Relaxed point defects in B3NLi (P-3m1)

Each is one defect in a periodic cell, named by the atoms that it adds and removes. Nearby atoms may have rearranged, and its site needn't be the most stable one. Unless it was free, the lattice is the bulk crystal's, which may come from another functional.

One N vacancy (B84Li28N27, net moment 1 μB), relaxed in r2SCAN:
139
Lattice="-8.3623 -7.242 0 6.2717 18.105 0 4.1812 0 -10.4226" pbc="T T T"
B 3.209 3.248 -9.753
B -1.345 -4.098 -9.666
B -3.206 -3.995 -9.749
B -2.148 -2.605 -9.694
B -0.857 -0.479 -9.674
B 0.853 -0.508 -9.67
B 0.023 0.999 -9.671
B 1.349 3.144 -9.673
B 2.153 4.636 -9.698
B 0.834 6.731 -9.677
B 3.326 6.767 -9.717
B 5.032 6.763 -9.719
B 4.186 8.235 -9.702
B 2.955 10.289 -9.662
B 5.443 10.356 -9.653
B 7.169 10.381 -9.656
B 6.267 11.858 -9.654
B 7.46 13.973 -9.673
B 8.335 15.444 -9.671
B 9.595 17.525 -9.665
B -4.18 -6.37 -9.567
N -2.11 -1.183 -9.141
N 2.071 -1.245 -9.115
N 0.082 2.436 -9.129
N 2.103 6.055 -9.139
N 4.21 9.631 -9.109
N 6.19 13.292 -9.122
Li 2.106 1.182 -8.563
Li 4.175 12.041 -8.564
Li -0.027 -2.447 -8.53
Li 0.069 4.769 -8.528
Li 4.188 4.955 -8.51
Li 2.08 8.36 -8.516
Li 6.221 8.428 -8.521
Li -4.172 -4.846 -7.415
Li -2.073 -1.21 -7.091
Li 0.014 2.386 -7.094
Li 2.091 6.012 -7.081
Li 4.155 9.669 -7.082
Li 6.262 13.255 -7.094
Li 8.366 16.906 -7.09
N -2.086 1.203 -6.497
N 2.088 1.201 -6.503
N 0.002 4.826 -6.502
N 4.178 4.832 -6.499
N 2.093 8.453 -6.497
N 4.181 12.065 -6.505
N 6.267 15.692 -6.501
B -2.956 -3.134 -5.961
B -1.241 -3.129 -5.955
B -2.089 2.629 -5.953
B 2.1 2.626 -5.959
B -1.232 4.109 -5.953
B 1.236 4.108 -5.952
B 2.953 4.104 -5.958
B 0 6.254 -5.958
B 4.183 6.255 -5.951
B 0.855 7.738 -5.957
B 3.326 7.739 -5.95
B 5.039 7.736 -5.951
B 1.237 11.364 -5.953
B 2.943 11.365 -5.952
B 5.416 11.352 -5.954
B 4.168 13.492 -5.962
B 7.505 14.979 -5.959
B 0 -0.991 -5.945
B -0.854 0.491 -5.944
B 0.857 0.491 -5.947
B 2.089 9.879 -5.946
B -5.415 -4.118 -4.471
B -2.096 -2.636 -4.474
B -3.325 -0.494 -4.466
B -0.857 -0.496 -4.462
B 0.858 -0.496 -4.463
B 0.001 0.987 -4.462
B -2.945 3.125 -4.467
B -1.235 3.123 -4.467
B 1.238 3.121 -4.471
B -2.092 4.608 -4.474
B 2.094 4.607 -4.476
B -0.857 6.748 -4.477
B 0.856 6.749 -4.475
B 3.325 6.748 -4.471
B 0 8.229 -4.471
B 4.183 8.231 -4.467
B 1.233 10.372 -4.466
B 2.948 10.372 -4.467
B 2.089 11.854 -4.467
B 3.322 13.988 -4.473
B 5.033 13.987 -4.48
N -4.182 -4.827 -3.915
N -2.093 -1.211 -3.917
N 0.002 2.413 -3.913
N -2.093 6.036 -3.933
N 2.09 6.034 -3.93
N 0.001 9.652 -3.916
N 4.182 9.656 -3.916
Li 0.005 4.823 -3.374
Li -6.278 -6.024 -3.305
Li -4.18 -2.419 -3.323
Li -2.092 1.206 -3.299
Li 2.091 8.468 -3.331
Li 4.177 12.08 -3.324
Li 6.273 15.689 -3.347
Li -2.062 -1.226 -1.883
Li -4.187 2.438 -1.882
Li -0.008 2.352 -1.858
Li -2.086 6.083 -1.916
Li 2.093 6.07 -1.912
Li 0.01 9.694 -1.886
Li 2.053 13.281 -1.881
N 0.002 4.886 -1.376
N -4.207 -2.429 -1.277
N -2.121 8.426 -1.313
N 2.11 8.467 -1.291
N 4.196 12.042 -1.278
N -2.045 1.208 -1.246
N -0.024 12.064 -1.237
B -1.217 4.178 -0.806
B 1.216 4.174 -0.802
B 0.003 6.287 -0.786
B -0.86 7.753 -0.768
B 0.86 7.763 -0.762
B -6.35 -4.609 -0.686
B -5.464 -3.108 -0.739
B -4.18 -0.989 -0.737
B -5.02 0.506 -0.737
B -3.301 0.496 -0.725
B -0.841 0.478 -0.666
B -2.008 2.635 -0.692
B -2.9 4.131 -0.744
B -2.096 9.833 -0.715
B 2.104 9.881 -0.72
B -1.24 11.335 -0.665
B 1.236 11.361 -0.703
B 2.955 11.356 -0.718
B 4.165 13.47 -0.732
B 3.299 14.955 -0.735
B 5.009 14.957 -0.74
